Relaxed surfaces of BiNa3Se3 (P213)

Miller indices refer to the conventional cell with roughly a = 9.1 Å. A slab's termination, or an adsorbate's site, needn't be the most stable one. Unless it was free, the lattice is the bulk crystal's, which may come from another functional.

A (100) slab (8 Bi, 24 Na and 24 Se atoms), relaxed in r2SCAN+rVV10:
56
Lattice="8.8818 0 0 0 8.8818 0 0 0 32.4483" pbc="T T F"
Se 1.969 3.269 7.349
Na 1.094 0.493 7.714
Na 8.196 4 8.118
Se 8.852 6.81 8.459
Na 2.77 5.891 8.802
Bi 6.292 7.135 9.137
Se 5.551 4.582 9.395
Se 3.377 0.062 9.488
Bi 2.513 2.632 9.837
Na 5.844 1.6 10.383
Se 8.793 2.161 10.523
Na 0.669 8.221 11.063
Na 8.288 5.034 11.245
Se 6.665 7.671 11.729
Se 2.231 5.568 11.837
Na 5.096 5.089 12.394
Na 3.828 8.288 12.352
Se 4.55 2.24 12.958
Na 1.598 2.871 13.271
Bi 7.134 1.765 13.606
Se 7.759 4.359 14.038
Se 1.15 8.815 13.959
Bi 1.792 6.214 14.425
Na 7.342 7.311 14.704
Se 4.381 6.69 15.058
Na 3.787 0.685 15.532
Na 5.054 3.86 15.631
Se 6.657 1.138 16.197
Se 2.216 3.303 16.251
Na 0.613 0.581 16.817
Na 8.228 3.756 16.916
Se 8.822 6.633 17.391
Na 2.902 6.012 17.744
Bi 6.233 7.108 18.023
Se 3.318 0.082 18.41
Se 5.591 4.508 18.489
Bi 2.693 2.676 18.843
Na 6.039 1.57 19.177
Se 0.109 2.201 19.491
Na 8.269 5.035 20.097
Na 0.655 8.233 20.054
Se 6.672 7.755 20.612
Se 2.224 5.652 20.719
Na 3.847 8.289 21.203
Na 5.109 5.102 21.386
Se 4.353 2.28 21.926
Na 1.403 2.841 22.065
Bi 6.954 1.809 22.612
Se 7.818 4.379 22.96
Se 1.11 8.741 23.053
Bi 1.851 6.187 23.311
Na 7.211 7.432 23.646
Se 4.411 6.512 23.989
Na 3.755 0.44 24.33
Na 5.535 3.948 24.734
Se 6.41 1.172 25.1

A (100) slab (8 Bi, 24 Na and 24 Se atoms), relaxed in r2SCAN+rVV10:
56
Lattice="8.8818 0 0 0 8.8818 0 0 0 32.6301" pbc="T T F"
Se 1.049 8.767 7.343
Na 7.128 8.174 7.945
Bi 1.535 6.349 8.103
Se 4.178 6.573 8.667
Na 3.577 0.538 8.979
Na 4.856 3.786 9.297
Se 2.095 3.093 9.749
Se 6.382 1.282 9.755
Na 0.357 0.597 10.162
Se 8.808 6.509 10.434
Na 8.113 3.633 10.485
Na 2.756 5.845 11.275
Bi 5.916 7.403 11.316
Se 5.564 4.667 11.946
Se 3.255 8.718 11.909
Bi 2.717 2.551 12.284
Na 6.05 1.726 12.586
Se 0.15 2.137 12.998
Na 0.708 8.151 13.44
Na 8.202 5.041 13.499
Se 6.732 7.813 13.906
Se 2.183 5.505 14.162
Na 3.889 8.258 14.736
Na 5.086 5.11 14.767
Se 4.528 2.211 15.289
Na 1.576 2.859 15.66
Bi 7.135 1.729 15.876
Se 7.727 4.347 16.335
Se 1.155 8.787 16.295
Bi 1.746 6.17 16.754
Na 7.306 7.3 16.97
Se 4.353 6.652 17.341
Na 3.796 0.669 17.863
Na 4.993 3.817 17.894
Se 6.698 1.064 18.468
Se 2.15 3.372 18.724
Na 0.679 0.6 19.132
Na 8.174 3.71 19.19
Se 8.732 6.578 19.632
Na 2.832 6.167 20.044
Bi 6.165 6.992 20.347
Se 3.317 0.226 20.685
Se 5.627 4.277 20.721
Bi 2.966 2.962 21.315
Na 6.125 1.404 21.355
Na 0.769 8.074 22.145
Se 0.074 2.068 22.196
Na 8.525 5.038 22.469
Se 2.5 5.723 22.875
Se 6.787 7.533 22.881
Na 4.026 8.227 23.334
Na 5.305 4.979 23.651
Se 4.704 2.132 23.963
Bi 7.347 1.908 24.527
Na 1.754 3.733 24.685
Se 7.833 4.326 25.287

A (110) slab (8 Bi, 24 Na and 24 Se atoms), relaxed in r2SCAN+rVV10:
56
Lattice="8.8818 0 0 0 12.5608 0 0 0 27.2522" pbc="T T F"
Se 5.554 1.798 7.402
Na 2.914 2.843 8.127
Se 0.15 3.807 8.222
Bi 6.867 9.394 8.19
Se 4.335 10.009 8.23
Na 8.256 1.017 8.725
Bi 6.446 3.793 8.841
Na 1.649 10.515 9.108
Na 3.949 7.266 9.162
Na 5.063 0.047 9.65
Se 6.772 7.225 9.704
Se 2.177 0.694 9.859
Na 0.578 6.108 9.864
Se 7.735 11.036 10.128
Se 3.327 4.8 10.505
Na 0.655 3.063 11.13
Se 6.662 2.39 11.215
Se 2.139 8.512 11.231
Na 4.975 9.504 11.216
Na 3.863 2.299 12.048
Na 5.986 5.291 11.983
Na 8.183 8.514 11.981
Bi 1.757 11.938 12.155
Bi 2.646 6.266 12.703
Se 0.052 5.465 12.821
Na 7.294 0.033 12.872
Se 4.341 11.807 12.911
Se 1.139 1.534 13.647
Se 5.58 7.886 13.605
Se 8.782 10.175 14.341
Se 4.493 3.956 14.431
Na 2.853 9.387 14.38
Bi 7.087 3.155 14.549
Bi 6.198 10.044 15.098
Na 8.304 7.122 15.204
Na 3.742 0.906 15.271
Na 1.545 4.129 15.269
Se 6.579 0.909 16.021
Se 2.221 7.03 16.038
Na 0.534 12.478 16.037
Na 5.096 6.357 16.122
Se 7.768 4.621 16.747
Se 3.294 10.945 17.124
Na 5.019 3.313 17.388
Se 6.618 8.727 17.393
Se 2.331 2.195 17.548
Na 0.622 9.374 17.603
Na 8.39 2.154 18.09
Na 6.09 11.467 18.144
Bi 2.006 5.627 18.411
Na 3.815 8.403 18.527
Se 4.591 5.614 19.03
Se 8.776 11.973 19.022
Bi 2.427 0.026 19.063
Na 7.354 6.578 19.125
Se 1.113 7.623 19.85

A (201) slab (12 Bi, 36 Na and 36 Se atoms), relaxed in r2SCAN+rVV10 with the first 36 atoms held:
84
Lattice="8.8818 0 0 0 19.8603 0 0 0 28.6785" pbc="T T F"
Na 3.85 5.165 11.625
Se 6.638 16.944 11.812
Bi 6.222 13.499 12.157
Na 0.591 16.153 12.153
Bi 1.781 2.389 12.55
Na 5.032 19.596 12.553
Se 2.197 18.805 12.894
Na 8.291 10.723 13.082
Na 7.327 3.277 13.246
Se 4.373 2.519 13.324
Se 1.146 4.915 13.295
Se 4.509 7.452 13.389
Se 3.295 14.966 13.356
Bi 7.101 6.755 13.75
Na 8.201 18.947 13.651
Se 2.244 10.925 13.919
Na 1.555 7.844 14.042
Na 5.122 10.235 14.26
Na 0.681 13.598 14.419
Na 5.996 15.988 14.637
Se 6.685 12.907 14.759
Bi 2.66 17.078 14.929
Na 3.76 4.886 15.028
Se 7.736 8.866 15.323
Se 0.068 16.38 15.29
Na 2.886 0.695 15.432
Se 8.814 1.453 15.354
Se 5.587 18.917 15.383
Na 3.85 13.109 15.597
Se 6.638 5.028 15.784
Bi 6.222 1.583 16.129
Na 0.591 4.236 16.125
Na 5.032 7.68 16.525
Bi 1.781 10.333 16.522
Se 2.197 6.889 16.866
Na 8.291 18.667 17.054
Se 5.562 3.469 7.388
Se 0.143 5.56 7.508
Na 2.91 4.617 7.758
Na 1.264 8.174 7.82
Bi 6.467 5.756 8.242
Na 8.232 2.995 8.893
Se 1.901 10.811 8.859
Se 3.406 7.06 9.417
Se 4.312 19.198 9.493
Bi 6.822 18.531 9.679
Na 8.116 11.08 9.859
Na 5.07 2.283 10.032
Se 2.16 2.929 9.966
Na 1.631 0.096 10.154
Na 0.662 5.732 10.452
Se 6.689 4.934 10.847
Na 5.841 8.04 10.802
Bi 2.486 9.176 10.838
Se 7.729 0.834 10.971
Se 8.763 8.43 11.314
Se 5.472 11.055 11.291
Na 2.709 12.488 11.302
Na 3.872 16.92 11.278
Se 8.798 13.399 11.449
Se 4.357 10.433 17.23
Na 8.313 6.912 17.4
Na 7.15 11.344 17.376
Se 1.031 12.777 17.388
Se 4.322 15.403 17.365
Se 3.288 3.138 17.707
Bi 6.926 14.656 17.841
Se 2.248 18.898 17.831
Na 1.4 15.792 17.877
Na 5.103 18.1 18.227
Na 6.072 3.876 18.524
Na 0.629 1.689 18.647
Se 6.601 1.043 18.713
Na 3.676 12.753 18.819
Bi 2.381 5.302 18.999
Se 8.753 4.635 19.186
Se 7.847 16.773 19.261
Na 3.791 0.977 19.786
Se 6.342 13.021 19.82
Bi 2.027 18.076 20.437
Na 5.705 15.658 20.858
Na 7.351 19.215 20.921
Se 4.583 18.272 21.17
Se 1.121 0.503 21.291

A (210) slab (12 Bi, 36 Na and 36 Se atoms), relaxed in r2SCAN+rVV10 with the first 28 atoms held:
84
Lattice="8.8818 0 0 0 19.8603 0 0 0 26.1271" pbc="T T F"
Na 3.76 4.886 11.382
Bi 7.101 7.148 11.481
Se 4.509 7.922 11.611
Na 0.591 3.708 11.871
Bi 1.781 16.292 11.874
Se 6.685 19.408 12.008
Na 0.681 0.305 12.15
Se 3.295 2.037 12.121
Se 6.638 4.545 12.073
Se 5.587 11.926 12.141
Na 1.555 7.844 12.368
Se 4.373 15.931 12.572
Na 3.85 19.067 12.799
Na 7.327 16.584 12.963
Na 2.886 13.207 13.164
Na 8.291 10.723 13.328
Se 8.814 13.86 13.555
Na 5.996 2.086 13.759
Se 7.736 7.893 14.006
Na 5.122 9.626 13.977
Se 1.146 17.865 13.986
Se 2.197 5.385 14.055
Se 2.244 10.382 14.119
Na 5.032 6.222 14.256
Bi 6.222 13.499 14.253
Se 0.068 2.008 14.516
Bi 2.66 2.782 14.646
Na 8.201 5.044 14.745
Bi 6.846 14.966 7.386
Na 3.966 12.559 7.607
Se 4.305 15.487 7.598
Se 3.033 9.832 8.064
Se 6.797 12.402 8.092
Bi 1.372 4.228 8.202
Na 0.591 11.496 8.151
Se 5.392 19.853 8.329
Se 3.941 3.734 8.428
Se 6.79 7.16 8.497
Na 0.516 8.105 8.485
Na 1.615 15.836 8.594
Na 4 6.965 8.798
Na 2.741 1.064 9.029
Na 6.806 4.441 9.07
Na 5.933 9.753 9.272
Na 8.063 18.912 9.324
Se 0.025 2.167 9.375
Se 7.695 15.931 9.739
Na 4.966 17.488 9.845
Se 2.18 13.239 9.999
Se 2.077 18.288 10.113
Se 1.352 5.998 10.168
Na 4.994 14.132 10.304
Bi 5.748 1.537 10.395
Se 0.053 9.964 10.64
Bi 2.677 10.604 10.655
Na 8.179 13.015 10.773
Na 3.738 16.776 15.354
Bi 7.118 19.186 15.472
Se 4.494 19.827 15.487
Bi 1.307 8.393 15.733
Na 0.553 15.658 15.823
Se 5.793 3.933 15.959
Se 6.518 11.503 16.014
Se 6.621 16.551 16.128
Na 0.526 12.303 16.282
Se 3.254 13.859 16.388
Se 4.466 7.763 16.752
Na 3.622 10.878 16.803
Na 1.492 0.177 16.855
Na 2.365 5.489 17.057
Na 7.182 8.866 17.098
Na 8.441 2.965 17.329
Na 6.056 13.955 17.533
Na 4.957 1.825 17.642
Se 2.349 2.77 17.63
Se 8.381 6.196 17.7
Se 0.951 9.937 17.798
Bi 5.813 5.703 17.925
Se 2.356 17.389 18.035
Na 5.031 18.295 17.976
Se 7.473 0.098 18.064
Se 8.746 14.303 18.529
Na 8.407 17.232 18.52
Bi 2.405 14.825 18.741
